Relaxed surfaces of LaRhSb (Pnma)

Miller indices refer to the conventional cell with roughly a = 7.5 Å, b = 4.7 Å, c = 7.9 Å. A slab's termination, or an adsorbate's site, needn't be the most stable one. Unless it was free, the lattice is the bulk crystal's, which may come from another functional.

A (101) slab (8 La, 8 Rh and 8 Sb atoms), relaxed in RPBE with the first 12 atoms held:
24
Lattice="4.7471 0 0 0 11.0782 0 0 0 24.695" pbc="T T F"
Sb 1.187 1.733 10.113
Rh 3.56 7.293 10.194
Rh 3.56 0.784 11.123
Sb 1.187 6.243 11.1
La 3.56 3.946 11.156
La 1.187 9.662 11.341
La 3.56 7.191 13.354
La 1.187 1.829 13.539
Rh 1.187 4.991 13.572
Sb 3.56 10.61 13.595
Rh 1.187 9.56 14.501
Sb 3.56 4.041 14.582
La 3.56 1.726 7.946
Sb 3.56 5.07 7.976
La 1.187 7.32 8.047
Rh 1.187 10.709 8.56
Sb 3.56 9.562 8.728
Rh 1.187 4.242 9.018
Rh 3.56 1.533 15.677
Sb 1.187 7.291 15.967
Rh 3.56 6.144 16.135
La 3.56 9.533 16.648
Sb 1.187 0.705 16.719
La 1.187 4.048 16.749

A (101) slab (8 La, 8 Rh and 8 Sb atoms), relaxed in RPBE with the first 13 atoms held:
24
Lattice="4.7471 0 0 0 11.0782 0 0 0 24.695" pbc="T T F"
La 3.56 1.726 6.696
Sb 3.56 5.07 6.726
La 1.187 7.32 6.797
Rh 1.187 10.709 7.31
Sb 3.56 9.562 7.478
Rh 1.187 4.242 7.768
Sb 1.187 1.733 8.863
Rh 3.56 7.293 8.944
Sb 1.187 6.243 9.85
Rh 3.56 0.784 9.873
La 3.56 3.946 9.906
La 1.187 9.662 10.091
La 3.56 7.191 12.104
La 1.187 1.711 12.218
Sb 3.56 10.594 12.373
Rh 1.187 5.081 12.687
Sb 3.56 3.779 13.146
Rh 1.187 9.562 13.277
Rh 3.56 1.453 14.512
Rh 3.56 5.954 14.617
Sb 1.187 7.197 14.704
Sb 1.187 0.558 15.439
La 1.187 3.909 15.409
La 3.56 9.403 15.411

A (101) slab with H added as an adsorbate (1 H, 16 La, 16 Rh and 16 Sb atoms), relaxed in RPBE with the first 26 atoms held:
49
Lattice="9.4942 0 0 0 11.0782 0 0 0 24.695" pbc="T T F"
La 3.56 1.726 6.696
La 8.307 1.726 6.696
Sb 3.56 5.07 6.726
Sb 8.307 5.07 6.726
La 1.187 7.32 6.797
La 5.934 7.32 6.797
Rh 1.187 10.709 7.31
Rh 5.934 10.709 7.31
Sb 3.56 9.562 7.478
Sb 8.307 9.562 7.478
Rh 1.187 4.242 7.768
Rh 5.934 4.242 7.768
Sb 1.187 1.733 8.863
Sb 5.934 1.733 8.863
Rh 3.56 7.293 8.944
Rh 8.307 7.293 8.944
Sb 1.187 6.243 9.85
Sb 5.934 6.243 9.85
Rh 3.56 0.784 9.873
Rh 8.307 0.784 9.873
La 3.56 3.946 9.906
La 8.307 3.946 9.906
La 1.187 9.662 10.091
La 5.934 9.662 10.091
La 3.56 7.191 12.104
La 8.307 7.191 12.104
La 1.22 1.779 12.235
La 5.9 1.779 12.235
Sb 3.56 10.593 12.356
Sb 8.307 10.62 12.367
Rh 1.192 5.075 12.477
Rh 5.929 5.074 12.477
Sb 8.307 3.813 13.209
Sb 3.56 3.953 13.233
Rh 1.201 9.562 13.301
Rh 5.919 9.561 13.301
Rh 3.56 1.496 14.432
Rh 8.307 1.423 14.47
Rh 8.308 5.998 14.634
Sb 5.895 7.149 14.593
Sb 1.225 7.151 14.592
Rh 3.56 5.881 15.146
Sb 1.201 0.567 15.414
Sb 5.92 0.566 15.414
La 3.561 9.357 15.393
La 8.307 9.396 15.386
La 1.234 3.933 15.507
La 5.885 3.932 15.507
H 3.56 4.775 16.445

A (101) slab (16 La, 16 Rh and 16 Sb atoms), relaxed in RPBE with the first 26 atoms held:
48
Lattice="9.4942 0 0 0 11.0782 0 0 0 24.695" pbc="T T F"
La 3.56 1.726 6.696
La 8.307 1.726 6.696
Sb 3.56 5.07 6.726
Sb 8.307 5.07 6.726
La 1.187 7.32 6.797
La 5.934 7.32 6.797
Rh 1.187 10.709 7.31
Rh 5.934 10.709 7.31
Sb 3.56 9.562 7.478
Sb 8.307 9.562 7.478
Rh 1.187 4.242 7.768
Rh 5.934 4.242 7.768
Sb 1.187 1.733 8.863
Sb 5.934 1.733 8.863
Rh 3.56 7.293 8.944
Rh 8.307 7.293 8.944
Sb 1.187 6.243 9.85
Sb 5.934 6.243 9.85
Rh 3.56 0.784 9.873
Rh 8.307 0.784 9.873
La 3.56 3.946 9.906
La 8.307 3.946 9.906
La 1.187 9.662 10.091
La 5.934 9.662 10.091
La 3.56 7.191 12.104
La 8.307 7.191 12.104
La 1.187 1.696 12.219
La 5.934 1.696 12.219
Sb 3.56 10.579 12.372
Sb 8.307 10.579 12.372
Rh 1.187 5.049 12.683
Rh 5.934 5.049 12.684
Sb 3.56 3.761 13.148
Sb 8.307 3.762 13.147
Rh 1.187 9.543 13.257
Rh 5.934 9.543 13.257
Rh 3.56 1.431 14.502
Rh 8.307 1.432 14.503
Rh 3.56 5.943 14.611
Rh 8.307 5.943 14.611
Sb 1.187 7.189 14.707
Sb 5.934 7.189 14.707
Sb 1.187 0.544 15.436
Sb 5.934 0.544 15.436
La 1.186 3.899 15.407
La 5.934 3.899 15.407
La 3.56 9.383 15.414
La 8.308 9.383 15.414
